Relaxed crystal structures

NaPtH2 (R-3m), relaxed in r2SCAN:
{"group": "R-3m", "cell": {"a": 2.982, "c": 16.622}, "sites": [["Pt", "3a", 0, 0, 0], ["Na", "3b", 0, 0, 0.5], ["H", "6c", 0, 0, 0.0974]]}

LiPtH2 (R-3m), relaxed in PBEsol:
{"group": "R-3m", "cell": {"a": 2.824, "c": 14.61}, "sites": [["Pt", "3a", 0, 0, 0], ["Li", "3b", 0, 0, 0.5], ["H", "6c", 0, 0, 0.1115]]}

LiPtH2 (P4/mmm), relaxed in PBEsol:
{"group": "P4/mmm", "cell": {"a": 3.491, "c": 2.849}, "sites": [["Li", "1a", 0, 0, 0], ["Pt", "1d", 0.5, 0.5, 0.5], ["H", "2e", 0, 0.5, 0.5]]}
